Relaxed point defects in YTa3N6 (P21/m)

Each is one defect in a periodic cell, named by the atoms that it adds and removes. Nearby atoms may have rearranged, and its site needn't be the most stable one. Unless it was free, the lattice is the bulk crystal's, which may come from another functional.

One interstitial Ni atom (N48NiTa24Y8, charge +3, atomic moments summing to 0.8 μB), loosely relaxed in r2SCAN:
81
Lattice="-5.8451 0 -8.4467 8.5313 -6.3016 0.0018 -8.5313 -6.3016 -0.0018" pbc="T T T"
Ta -8.54 -8.685 -8.4
Ta -8.523 -5.463 -8.393
Ta -0.096 -5.498 -8.381
Ta -8.632 -2.339 -8.379
N -7.169 -10.273 -8.093
N -7.083 -7.094 -8.136
N 1.332 -7.099 -8.055
N -7.163 -3.915 -8.093
N -2.083 -8.657 -7.613
N -2.079 -5.513 -7.62
N -10.526 -8.555 -7.481
N -10.52 -5.603 -7.481
Y -5.767 -8.652 -6.774
Y -5.778 -5.522 -6.763
Y 2.664 -5.503 -6.805
Y -5.858 -2.368 -6.814
Ni -9.569 -7.075 -6.678
N -3.945 -10.231 -6.461
N -3.901 -7.071 -6.486
N -3.952 -3.926 -6.473
N -4.022 -0.772 -6.418
N -8.362 -8.542 -6.254
N -0.027 -8.672 -6.209
N -8.347 -5.624 -6.238
N -0.007 -5.48 -6.219
Ta -2.628 -8.686 -5.67
Ta -2.653 -5.53 -5.684
Ta -2.94 -11.828 -5.596
Ta -2.914 -2.394 -5.58
N -6.312 -10.199 -4.981
N 2.213 -7.07 -4.956
Ta 0.175 -7.027 -5
Ta -8.358 -3.892 -4.989
N -6.31 -3.924 -4.97
Ta 0.183 -3.864 -5.03
N -6.211 -7.058 -4.919
Ta -8.215 -7.037 -4.674
N -1.87 -10.284 -4.604
N -10.38 -7.089 -4.632
N -1.862 -7.084 -4.587
N -1.866 -3.885 -4.62
N -3.964 -8.681 -3.911
N -3.966 -5.496 -3.909
N 4.507 -5.545 -3.816
N -4.027 -2.34 -3.831
Ta -5.979 -8.747 -3.488
N 0.395 -8.725 -3.512
Ta 2.452 -8.713 -3.489
Ta 2.436 -5.596 -3.459
N 0.401 -5.5 -3.521
N 0.455 -2.358 -3.453
N -8.067 -5.532 -3.409
Ta -5.962 -5.542 -3.45
Ta -3.204 -7.073 -2.778
Ta 5.494 -7.065 -2.757
Ta -3.208 -10.218 -2.75
Ta -3.207 -3.924 -2.735
N 2.71 -3.963 -2.258
N -5.774 -7.105 -2.249
N 2.463 -7.112 -2.213
N -5.812 -3.925 -2.247
N -1.935 -11.823 -1.987
N -1.936 -8.687 -2.017
N -1.94 -5.507 -2.02
N -1.94 -2.372 -2.002
Y -0.08 -10.241 -1.668
Y -0.042 -7.1 -1.722
Y -0.091 -3.943 -1.694
Y -0.045 -0.787 -1.544
N -3.747 -7.092 -0.883
N 4.703 -7.092 -0.902
N -3.801 -3.957 -0.815
N 4.723 -3.917 -0.822
N 1.323 -8.73 -0.389
N -7.169 -5.522 -0.38
N 1.323 -5.447 -0.39
N 1.361 -2.338 -0.388
Ta 2.707 -10.253 -0.051
Ta -5.763 -7.109 -0.136
Ta 2.746 -7.108 -0.088
Ta 2.685 -3.974 -0.07

One interstitial Fe atom (FeN48Ta24Y8, charge +2), loosely relaxed in r2SCAN:
81
Lattice="-5.8451 0 -8.4467 8.5313 -6.3016 0.0018 -8.5313 -6.3016 -0.0018" pbc="T T T"
Ta -8.474 -8.726 -8.409
Ta -0.095 -5.502 -8.353
Ta -8.464 -5.422 -8.401
Ta -8.624 -2.343 -8.345
N -7.145 -10.306 -8.103
N -7.031 -7.1 -8.148
N 1.317 -7.094 -8.055
N -7.133 -3.872 -8.108
N -2.083 -8.658 -7.598
N -2.077 -5.514 -7.6
N -10.588 -5.496 -7.489
N -2.065 -2.36 -7.491
Y -5.764 -8.642 -6.79
Fe -9.631 -7.077 -6.838
Y -5.772 -5.531 -6.776
Y 2.659 -5.509 -6.799
Y -5.849 -2.364 -6.801
N -3.961 -10.207 -6.462
N -3.899 -7.073 -6.464
N -3.965 -3.952 -6.469
N -4.056 -0.769 -6.461
N -8.385 -8.572 -6.267
N -8.358 -5.586 -6.262
N -0.021 -8.666 -6.195
N -0.004 -5.49 -6.199
Ta -2.654 -8.683 -5.655
Ta -2.669 -5.531 -5.67
Ta -2.922 -11.82 -5.634
Ta -2.875 -2.397 -5.615
N -6.309 -10.197 -4.971
N 2.199 -7.064 -4.954
Ta -8.355 -3.928 -5.007
N -6.309 -3.91 -4.967
Ta 0.186 -3.853 -5.03
N -10.324 -7.081 -4.865
N -6.209 -7.058 -4.932
Ta 0.151 -7.038 -4.941
Ta -8.214 -7.042 -4.756
N -1.873 -10.287 -4.588
N -1.871 -3.882 -4.596
N -1.899 -7.083 -4.522
N -3.968 -8.691 -3.918
N -3.972 -5.492 -3.907
N 4.515 -5.556 -3.831
N -4.016 -2.328 -3.845
Ta -5.971 -8.75 -3.489
N 0.398 -8.71 -3.492
Ta 2.444 -8.721 -3.491
Ta 2.443 -5.604 -3.463
N 0.401 -5.498 -3.499
N 0.464 -2.336 -3.457
Ta -5.95 -5.565 -3.441
N -8.059 -5.549 -3.428
Ta -3.234 -10.242 -2.783
Ta -3.229 -3.908 -2.77
Ta -3.222 -7.078 -2.685
Ta 5.412 -7.079 -2.661
N 2.726 -3.958 -2.252
N -5.559 -7.107 -2.25
N 2.522 -7.107 -2.227
N -5.804 -3.932 -2.247
N -1.944 -11.857 -2.011
N -1.99 -8.65 -2.008
N -1.985 -5.536 -2.005
N -1.947 -2.332 -2.019
Y -0.06 -10.249 -1.681
Y -0.048 -7.085 -1.681
Y -0.06 -3.929 -1.694
Y -0.084 -0.779 -1.575
N 4.678 -7.091 -0.864
N -3.771 -3.931 -0.831
N 4.754 -3.943 -0.834
N -3.751 -7.079 -0.564
N 1.329 -8.705 -0.387
N -7.203 -5.526 -0.42
N 1.334 -5.458 -0.393
N 1.328 -2.337 -0.426
Ta -5.839 -7.108 -0.061
Ta 2.704 -7.118 -0.072
Ta 2.723 -3.962 -0.059
Ta 2.739 -10.261 -0.047

One interstitial Fe atom (FeN48Ta24Y8, charge +4), loosely relaxed in r2SCAN:
81
Lattice="-5.8451 0 -8.4467 8.5313 -6.3016 0.0018 -8.5313 -6.3016 -0.0018" pbc="T T T"
Ta -8.585 -8.655 -8.407
Ta -8.582 -5.489 -8.407
Ta -0.056 -5.497 -8.341
Ta -8.591 -2.343 -8.335
N 1.349 -7.091 -8.051
N -7.2 -10.229 -8.04
N -7.218 -7.091 -8.034
N -7.199 -3.96 -8.043
N -10.586 -8.655 -7.731
N -10.584 -5.518 -7.726
N -2.046 -8.656 -7.607
N -2.044 -5.524 -7.615
Y -5.774 -8.665 -6.793
Y -5.771 -5.513 -6.792
Y 2.723 -5.489 -6.799
Y -5.812 -2.39 -6.8
N -3.979 -0.795 -6.506
N -3.834 -10.252 -6.441
N -3.896 -7.081 -6.42
N -3.834 -3.92 -6.444
N -8.71 -8.672 -6.171
N 0.06 -8.628 -6.201
N -8.712 -5.49 -6.16
N 0.044 -5.537 -6.195
Ta -10.993 -5.376 -5.796
Ta -2.464 -2.493 -5.805
Ta -2.673 -8.626 -5.722
Ta -2.656 -5.548 -5.735
N -6.287 -10.195 -4.96
N -6.352 -7.06 -5.021
Ta -8.324 -3.887 -5.003
Ta 0.201 -3.922 -5
Ta -8.349 -7.055 -4.903
Ta 0.167 -7.056 -4.92
N 2.373 -7.059 -4.946
N -6.284 -3.93 -4.941
N -10.611 -7.088 -4.678
Fe -4.186 -0.784 -4.745
N -1.824 -10.194 -4.559
N -1.837 -7.083 -4.568
N -1.823 -3.97 -4.56
N -3.995 -8.684 -3.855
N -3.996 -5.493 -3.848
N 4.502 -5.534 -3.821
N -4.025 -2.332 -3.807
Ta -6.073 -8.729 -3.51
N 0.409 -8.66 -3.489
N -8.119 -5.569 -3.486
Ta -6.065 -5.55 -3.503
N 0.414 -5.539 -3.481
N 0.417 -2.339 -3.495
Ta 2.407 -8.743 -3.381
Ta 2.409 -5.543 -3.363
Ta -3.101 -10.185 -2.802
Ta -3.198 -7.089 -2.814
Ta -3.089 -3.993 -2.803
Ta -2.844 -0.796 -2.569
N -5.891 -7.093 -2.264
N 2.451 -7.109 -2.18
N -6.027 -3.99 -2.213
N 2.533 -3.914 -2.219
N -1.839 -11.827 -1.954
N -1.927 -8.693 -2.001
N -1.924 -5.493 -2.007
N -1.833 -2.351 -1.953
Y -0.043 -10.242 -1.646
Y -8.458 -7.081 -1.592
Y -0.09 -7.087 -1.643
Y -0.042 -3.93 -1.646
N -3.76 -7.087 -0.916
N 4.689 -7.098 -0.902
N 4.741 -3.99 -0.916
N -3.789 -3.889 -0.923
N 1.302 -8.668 -0.322
N -7.218 -5.528 -0.333
N 1.304 -5.498 -0.332
N 1.32 -2.353 -0.345
Ta -5.751 -7.091 -0.19
Ta 2.747 -10.221 -0.122
Ta 2.706 -7.103 -0.116
Ta 2.74 -3.977 -0.121

One interstitial Fe atom (FeN48Ta24Y8), relaxed in r2SCAN:
81
Lattice="-5.8451 0 -8.4467 8.5313 -6.3016 0.0018 -8.5313 -6.3016 -0.0018" pbc="T T T"
Ta -8.565 -8.587 -8.389
Ta -8.557 -5.557 -8.387
Ta -0.055 -5.464 -8.359
Ta -8.588 -2.368 -8.364
N -7.064 -7.091 -8.178
N -7.158 -10.243 -8.109
N 1.353 -7.1 -8.083
N -7.166 -3.934 -8.109
N -2.049 -8.665 -7.574
N -2.036 -5.509 -7.566
N -10.57 -8.565 -7.517
N -10.565 -5.591 -7.528
Y -5.815 -8.637 -6.82
Y -5.837 -5.523 -6.799
Y 2.656 -5.494 -6.786
Y -5.861 -2.372 -6.792
Fe -9.66 -7.068 -6.618
N -3.979 -10.208 -6.459
N -3.953 -7.064 -6.471
N -3.988 -3.953 -6.458
N -4.068 -0.77 -6.417
N -8.392 -8.572 -6.257
N -8.378 -5.576 -6.25
N 0.117 -8.663 -6.234
N 0.152 -5.491 -6.238
Ta -2.721 -8.704 -5.667
Ta -2.773 -5.528 -5.702
Ta -2.922 -11.862 -5.63
Ta -2.869 -2.367 -5.607
N -6.291 -10.172 -4.969
Ta 0.202 -7.053 -4.988
Ta -8.348 -3.934 -5.032
N -6.295 -3.91 -4.953
Ta 0.191 -3.878 -5.044
N 2.248 -7.056 -4.928
N -6.226 -7.039 -4.93
N -10.388 -7.087 -4.666
Ta -8.234 -7.07 -4.704
N -1.851 -7.082 -4.699
N -1.865 -3.903 -4.655
N -1.872 -10.265 -4.642
N -3.974 -8.657 -3.849
N -3.974 -5.518 -3.808
N 4.519 -5.522 -3.782
N -4.015 -2.357 -3.791
Ta -5.979 -8.768 -3.497
Ta 2.447 -8.763 -3.476
N 0.408 -8.68 -3.513
N -8.099 -5.51 -3.453
N 0.418 -5.503 -3.515
N 0.431 -2.37 -3.465
Ta -5.988 -5.597 -3.423
Ta 2.455 -5.617 -3.443
Ta -3.195 -10.206 -2.751
Ta -2.932 -7.052 -2.751
Ta -3.177 -3.91 -2.757
Ta 5.502 -7.058 -2.716
N -6.082 -7.111 -2.193
N 2.499 -7.107 -2.194
N -5.928 -3.949 -2.208
N 2.647 -3.941 -2.225
N -1.903 -11.824 -1.996
N -1.881 -8.674 -2.035
N -1.852 -5.517 -2.027
N -1.903 -2.36 -2.013
Y -0.046 -10.228 -1.676
Y 0.055 -7.087 -1.665
Y -0.052 -3.924 -1.678
Y -8.551 -7.082 -1.568
N -3.863 -7.098 -1.031
N 4.719 -7.092 -0.888
N -3.791 -3.959 -0.858
N -3.795 -10.223 -0.841
N 1.354 -8.693 -0.353
N 1.351 -5.459 -0.368
N -7.228 -5.492 -0.339
N 1.311 -2.381 -0.337
Ta -5.815 -7.11 -0.138
Ta 2.767 -7.122 -0.073
Ta 2.721 -10.282 -0.039
Ta 2.7 -3.959 -0.046

One interstitial Fe atom (FeN48Ta24Y8, charge +1, atomic moments summing to 0.9 μB), loosely relaxed in r2SCAN:
81
Lattice="-5.8451 0 -8.4467 8.5313 -6.3016 0.0018 -8.5313 -6.3016 -0.0018" pbc="T T T"
Ta -8.528 -8.664 -8.414
Ta -8.519 -5.47 -8.41
Ta -0.068 -5.486 -8.369
Ta -8.608 -2.342 -8.376
N -7.107 -7.094 -8.152
N -7.161 -10.25 -8.112
N 1.338 -7.099 -8.079
N -7.164 -3.927 -8.113
N -2.058 -8.655 -7.586
N -2.041 -5.513 -7.578
N -10.562 -8.591 -7.518
N -10.552 -5.566 -7.526
Y -5.797 -8.633 -6.795
Y -5.821 -5.523 -6.773
Y 2.655 -5.497 -6.79
Y -5.858 -2.364 -6.798
Fe -9.645 -7.073 -6.661
N -3.969 -10.203 -6.451
N -3.94 -7.061 -6.46
N -3.977 -3.954 -6.452
N -4.055 -0.766 -6.428
N -8.389 -8.581 -6.254
N 0.078 -8.666 -6.234
N -8.371 -5.573 -6.249
N 0.125 -5.489 -6.238
Ta -2.687 -8.705 -5.671
Ta -2.746 -5.543 -5.707
Ta -2.925 -11.857 -5.635
Ta -2.864 -2.388 -5.607
N -6.291 -10.173 -4.97
Ta 0.192 -7.052 -4.981
Ta -8.348 -3.929 -5.028
N -6.297 -3.904 -4.961
Ta 0.193 -3.881 -5.039
N 2.241 -7.056 -4.938
N -6.218 -7.04 -4.92
N -10.379 -7.084 -4.682
Ta -8.227 -7.066 -4.716
N -1.857 -7.08 -4.651
N -1.871 -10.266 -4.623
N -1.864 -3.901 -4.633
N -3.971 -8.657 -3.845
N -3.976 -5.515 -3.812
N 4.517 -5.527 -3.794
N -4.014 -2.354 -3.807
Ta -5.989 -8.776 -3.489
Ta 2.446 -8.759 -3.485
N 0.403 -8.682 -3.515
N 0.411 -5.505 -3.516
N 0.438 -2.361 -3.458
Ta -5.993 -5.594 -3.412
Ta 2.451 -5.624 -3.449
N -8.09 -5.519 -3.446
Ta -3.184 -10.216 -2.773
Ta -3.168 -3.91 -2.779
Ta -3.029 -7.059 -2.743
Ta 5.519 -7.062 -2.732
N -6.011 -7.112 -2.188
N 2.481 -7.109 -2.196
N 2.629 -3.952 -2.221
N -5.94 -3.938 -2.208
N -1.899 -11.83 -2
N -1.895 -8.673 -2.026
N -1.875 -5.52 -2.021
N -1.903 -2.354 -2.009
Y -0.042 -10.227 -1.684
Y 0.017 -7.087 -1.672
Y -0.044 -3.926 -1.686
Y -8.539 -7.082 -1.564
N -3.796 -10.235 -0.857
N -3.816 -7.094 -0.925
N 4.71 -7.09 -0.904
N -3.795 -3.948 -0.87
N 1.339 -5.465 -0.359
N 1.339 -8.688 -0.347
N -7.222 -5.492 -0.341
N 1.316 -2.377 -0.341
Ta -5.806 -7.11 -0.114
Ta 2.746 -7.116 -0.086
Ta 2.703 -3.961 -0.054
Ta 2.717 -10.272 -0.046

One interstitial Fe atom (FeN48Ta24Y8, charge +3, atomic moments summing to 0.9 μB), loosely relaxed in r2SCAN:
81
Lattice="-5.8451 0 -8.4467 8.5313 -6.3016 0.0018 -8.5313 -6.3016 -0.0018" pbc="T T T"
Ta -8.579 -8.652 -8.419
Ta -8.578 -5.484 -8.421
Ta -0.055 -5.493 -8.343
Ta -8.59 -2.343 -8.339
N 1.354 -7.094 -8.054
N -7.195 -10.228 -8.041
N -7.214 -7.095 -8.033
N -7.191 -3.965 -8.044
N -10.582 -8.666 -7.734
N -10.581 -5.506 -7.724
N -2.044 -8.654 -7.597
N -2.045 -5.523 -7.607
Y -5.805 -11.792 -6.813
Y -5.783 -8.664 -6.793
Y -5.778 -5.517 -6.792
Y -5.811 -2.388 -6.812
N -3.958 -0.791 -6.574
N -3.847 -10.246 -6.438
N -3.903 -7.082 -6.418
N -3.842 -3.925 -6.444
N -8.705 -8.674 -6.171
N 0.076 -8.629 -6.205
N -8.7 -5.491 -6.164
N 0.054 -5.537 -6.198
Ta -11.004 -5.376 -5.8
Ta -2.471 -2.495 -5.813
Ta -2.684 -8.633 -5.717
Ta -2.666 -5.548 -5.724
N -6.285 -10.197 -4.957
N -6.355 -7.061 -5.023
N 2.391 -7.058 -4.957
Ta -8.323 -3.885 -5.007
Ta 0.199 -3.923 -5.002
Ta -8.354 -7.052 -4.908
Ta 0.173 -7.056 -4.919
N -6.28 -3.926 -4.944
Fe -4.168 -0.783 -4.785
N -10.612 -7.09 -4.692
N -1.826 -10.193 -4.562
N -1.831 -7.085 -4.577
N -1.827 -3.972 -4.559
N -3.995 -8.675 -3.841
N -3.995 -5.501 -3.843
N 4.514 -5.526 -3.743
N -4.018 -2.347 -3.731
Ta -6.07 -8.721 -3.5
N 0.417 -8.656 -3.493
N -8.121 -5.567 -3.491
Ta -6.06 -5.557 -3.498
N 0.42 -5.546 -3.486
N 0.415 -2.342 -3.497
Ta 2.427 -8.748 -3.39
Ta 2.426 -5.539 -3.367
Ta -3.122 -10.218 -2.812
Ta -3.173 -7.084 -2.793
Ta -3.116 -3.957 -2.812
Ta 5.651 -7.092 -2.579
N -5.917 -7.092 -2.257
N 2.457 -7.106 -2.183
N -6.026 -3.99 -2.217
N 2.524 -3.913 -2.218
N -1.922 -8.681 -1.992
N -1.916 -5.508 -1.994
N -1.832 -11.831 -1.949
N -1.831 -2.348 -1.949
Y -0.052 -10.241 -1.659
Y -0.052 -3.931 -1.655
Y -8.471 -7.079 -1.599
Y -0.079 -7.085 -1.644
N -3.777 -7.087 -0.908
N 4.695 -7.098 -0.886
N 4.742 -3.992 -0.913
N -3.79 -3.89 -0.917
N 1.314 -2.361 -0.352
N 1.301 -8.665 -0.323
N -7.224 -5.503 -0.347
N 1.305 -5.504 -0.329
Ta -5.768 -7.096 -0.161
Ta 2.737 -10.225 -0.122
Ta 2.707 -7.109 -0.111
Ta 2.736 -3.98 -0.12
